Relaxed structures from a DFT study of the aqueous cleavage of the Si-Sn bond of Si(OH)3-SnH3 (a cluster model of SiGeSn) by HF; 3 further explicit waters

They can include metastable forms and fragments. Learned potentials proposed many of the starting structures.

The reactants' complex (1 F, 13 H, 6 O, 1 Si and 1 Sn atoms, singlet), relaxed in B3LYP-D4 in a continuum of water:
22
pbc="F F F"
O -0.344 1.737 1.263
Si 0.492 0.351 1.529
O 1.392 -0.092 0.215
O 1.535 0.819 2.716
Sn -1.051 -1.601 2.213
F -2.139 1.586 -0.724
O -0.742 0.732 -2.446
O 0.041 -1.732 -1.507
O 1.677 1.786 -1.852
H -1.042 1.724 0.568
H 0.984 -0.746 -0.407
H 2.185 0.174 3.033
H -1.964 -2.173 0.872
H -2.167 -1.13 3.43
H -0.156 -2.937 2.82
H -0.628 -2.251 -1.03
H -0.54 -0.205 -2.208
H -1.532 1.199 -1.51
H 0.129 1.202 -2.326
H 0.502 -2.363 -2.082
H 1.642 2.697 -1.521
H 1.725 1.223 -1.047

The products' complex (1 F, 13 H, 6 O, 1 Si and 1 Sn atoms, singlet), relaxed in B3LYP-D4 in a continuum of water:
22
pbc="F F F"
O -1.088 -2.511 -0.366
Si -1.187 -1.219 -1.323
O -1.512 0.112 -0.451
O 0.063 -1.011 -2.352
Sn 2.322 1.05 0.374
F -2.403 -1.518 -2.335
O -1.07 0.234 2.291
O -0.949 2.514 -1.395
O -0.083 -2.304 2.071
H -0.682 -2.451 0.55
H -1.321 1.017 -0.836
H 0.938 -0.822 -1.979
H 4.009 1.092 0.666
H 1.495 1.775 1.686
H 1.978 1.918 -1.063
H -1.266 0.256 1.326
H -0.372 -1.377 2.274
H -0.336 0.86 2.4
H 0.021 2.565 -1.448
H -1.254 2.653 -2.306
H 0.885 -2.26 2.028
H 1.812 -0.573 0.189

An intermediate (1 F, 13 H, 6 O, 1 Si and 1 Sn atoms, singlet), relaxed in B3LYP-D4 in a continuum of water:
22
pbc="F F F"
O -0.881 -1.286 0.477
Si -0.591 0.321 0.918
O -0.475 0.716 -0.82
O 1.021 0.78 1.172
Sn -2.517 2.015 1.33
F -0.743 -0.117 2.612
O 1.229 -0.449 -2.21
O 0.299 -2.749 -1.496
O 3.078 0.147 -0.508
H -1.024 -1.86 1.244
H 0.481 0.087 -1.665
H 1.292 0.71 2.1
H -2.858 3.097 0.023
H -4.025 1.236 1.661
H -2.252 3.038 2.699
H -0.435 1.667 -1.002
H 0.952 -1.418 -2.064
H 2.063 -0.296 -1.643
H 3.57 -0.601 -0.136
H -0.369 -3.125 -2.09
H 2.396 0.38 0.174
H -0.21 -2.295 -0.775

An intermediate (1 F, 13 H, 6 O, 1 Si and 1 Sn atoms, singlet), relaxed in B3LYP-D4 in a continuum of water:
22
pbc="F F F"
O 1.213 -2.018 -1.611
Si 0.739 -2.156 -0.075
O -0.818 -2.563 0.11
O 1.117 -0.787 0.744
Sn -1.921 0.435 2.465
F 1.62 -3.375 0.493
O -0.73 2.951 0.178
O 1.177 1.49 -0.621
O 0.657 0.338 -2.908
H 0.973 -1.216 -2.135
H 0.397 2.099 -0.292
H 0.631 -0.591 1.591
H -2.356 -1.074 1.553
H -2.557 -0.253 3.992
H -0.266 -0.249 2.811
H -1.405 -2.017 0.691
H -1.219 2.435 0.862
H -0.405 3.74 0.644
H 0.962 1.154 -1.552
H 1.196 0.669 -0.039
H -0.248 0.447 -3.246
H 1.242 0.543 -3.656
